Relaxed surfaces of GaP (Cm)

Miller indices refer to the conventional cell with roughly a = 14.0 Å, b = 3.8 Å, c = 6.3 Å, beta = 97.0°. A slab's termination, or an adsorbate's site, needn't be the most stable one. Unless it was free, the lattice is the bulk crystal's, which may come from another functional.

A (100) slab (8 Ga and 8 P atoms), relaxed in r2SCAN with the first 8 atoms held:
16
Lattice="3.8601 0 0 0 6.3847 0 0 0 25.3672" pbc="T T F"
Ga 0 1.573 9.944
P 1.93 0.195 10.102
P 0 3.341 11.53
Ga 1.93 4.755 11.576
Ga 0 2.53 13.827
P 1.93 5.603 13.791
P 1.93 1.306 14.381
Ga 0 4.71 14.846
P 0 0.07 6.666
P 0 2.034 7.566
Ga 1.93 3.334 7.656
Ga 1.93 5.733 7.869
Ga 1.93 0.801 16.763
P 0 5.838 16.948
Ga 0 3.661 17.692
P 1.93 2.561 18.283

A (010) slab (24 Ga and 24 P atoms), relaxed in r2SCAN:
48
Lattice="6.3847 0 0 -1.5822 13.6422 0 0 0 23.5902" pbc="T T F"
P 2.084 3.565 6.743
P 3.466 7.412 6.825
P -0.539 12.933 6.77
P -0.069 3.12 6.901
Ga 2.721 9.542 7.284
Ga 4.552 11.139 7.252
Ga 5.955 0.949 7.424
Ga 1.91 5.789 7.409
P 4.066 0.793 8.847
Ga 3.216 3.12 8.772
Ga 0.73 12.803 8.781
Ga 5.448 4.041 8.892
P 0.145 6.118 8.939
Ga 4.685 7.563 8.885
P -0.82 9.787 8.907
P 1.254 10.408 8.902
Ga 5.482 0.805 10.814
P 2.045 3.583 10.803
P 3.293 7.547 10.845
Ga 4.665 10.89 10.828
P -0.637 12.967 10.761
P -0.052 3.014 10.854
Ga 1.512 5.965 10.888
Ga 2.485 9.845 10.868
P 4.084 0.726 12.745
Ga 3.276 3.024 12.723
P -0.843 9.835 12.737
Ga 0.721 12.786 12.703
Ga 5.456 4.069 12.762
P 0.155 6.146 12.829
Ga 4.691 7.626 12.776
P 1.254 10.404 12.787
Ga 5.476 0.742 14.705
P -0.029 2.966 14.683
P 2.045 3.586 14.688
P 3.275 7.614 14.743
Ga 4.656 10.862 14.698
P -0.646 12.939 14.651
Ga 1.521 5.981 14.809
Ga 2.425 9.941 14.818
Ga 5.164 7.77 16.166
Ga 1.119 12.61 16.182
Ga 3.512 2.721 16.306
Ga 5.343 4.318 16.338
P -0.86 9.941 16.689
P 4.257 0.591 16.765
P 0.252 6.111 16.821
P 1.292 10.386 16.847

A (401) slab (16 Ga and 16 P atoms), relaxed in r2SCAN with the first 10 atoms held:
32
Lattice="3.8601 0 0 1.93 15.1794 0 0 0 25.9256" pbc="T T F"
P 3.86 5.966 11.304
Ga 1.93 7.308 11.359
P 1.93 14.768 12.54
P 1.93 3.124 12.72
P 3.86 10.069 12.708
Ga 1.93 0.832 13.217
Ga 3.86 4.426 13.199
Ga 1.93 8.797 13.25
P 3.86 11.67 14.173
Ga 1.93 13.011 14.229
P 1.93 13.892 6.705
Ga 3.86 12.989 7.7
P 3.86 0.068 8.485
Ga 1.93 1.307 9.108
P 3.86 4.606 9.581
P 1.93 8.909 9.578
P 3.86 12.426 9.952
Ga 1.93 3.446 10.339
Ga 3.86 10.022 10.295
Ga 1.93 13.708 10.431
P 3.86 5.421 15.326
Ga 1.93 6.706 15.252
P 1.93 0.771 15.589
P 1.93 8.947 15.69
Ga 3.86 10.216 16.102
Ga 1.93 14.629 16.12
P 1.93 2.619 16.847
Ga 3.86 4.051 17.589
Ga 1.93 12.482 18.024
P 3.86 11.257 18.195
Ga 1.93 0.802 18.262
P 1.93 14.74 18.66

A (20-1) slab (24 Ga and 24 P atoms), relaxed in r2SCAN with the first 20 atoms held:
48
Lattice="7.7201 0 0 1.93 8.8213 0 0 0 28.7509" pbc="T T F"
Ga 1.93 4.7 11.415
Ga 5.79 4.7 11.415
P 1.93 0.67 11.907
P 5.79 0.67 11.907
Ga 3.86 0.322 13.204
Ga 7.72 0.322 13.204
P 1.93 4.683 13.761
P 5.79 4.683 13.761
Ga 1.93 6.973 14.244
Ga 5.79 6.973 14.244
Ga 3.86 3.931 14.926
Ga 7.72 3.931 14.926
P 3.86 1.584 15.288
P 7.72 1.584 15.288
P 3.86 7.222 15.603
P 7.72 7.222 15.603
Ga 1.93 0.651 16.352
Ga 5.79 0.651 16.352
P 3.86 5.443 16.844
P 7.72 5.443 16.844
P 1.963 6.34 7.516
Ga 3.399 4.616 8.494
Ga 8.213 4.722 8.465
P 5.782 8.619 8.627
P 1.931 8.253 8.82
Ga 7.727 2.201 9.076
Ga 3.844 2.1 9.193
Ga 3.975 8.011 10.012
Ga 7.596 8.021 10.012
P 5.805 2.441 10.548
P 1.901 2.433 10.575
P 3.901 5.706 10.552
P 7.677 5.718 10.554
Ga 5.791 4.93 18.111
Ga 1.928 4.961 18.118
P 1.891 0.69 18.71
P 5.839 0.706 18.704
Ga 5.804 8.522 19.322
Ga 2.063 2.932 19.486
Ga 5.649 2.929 19.51
Ga 7.714 0.012 20.083
P 1.913 6.448 20.142
P 5.812 6.385 20.188
P 7.717 2.954 20.762
Ga 3.822 5.294 20.775
Ga 7.77 5.284 20.911
P 3.851 3.06 21.068
P 7.724 1.238 22.046
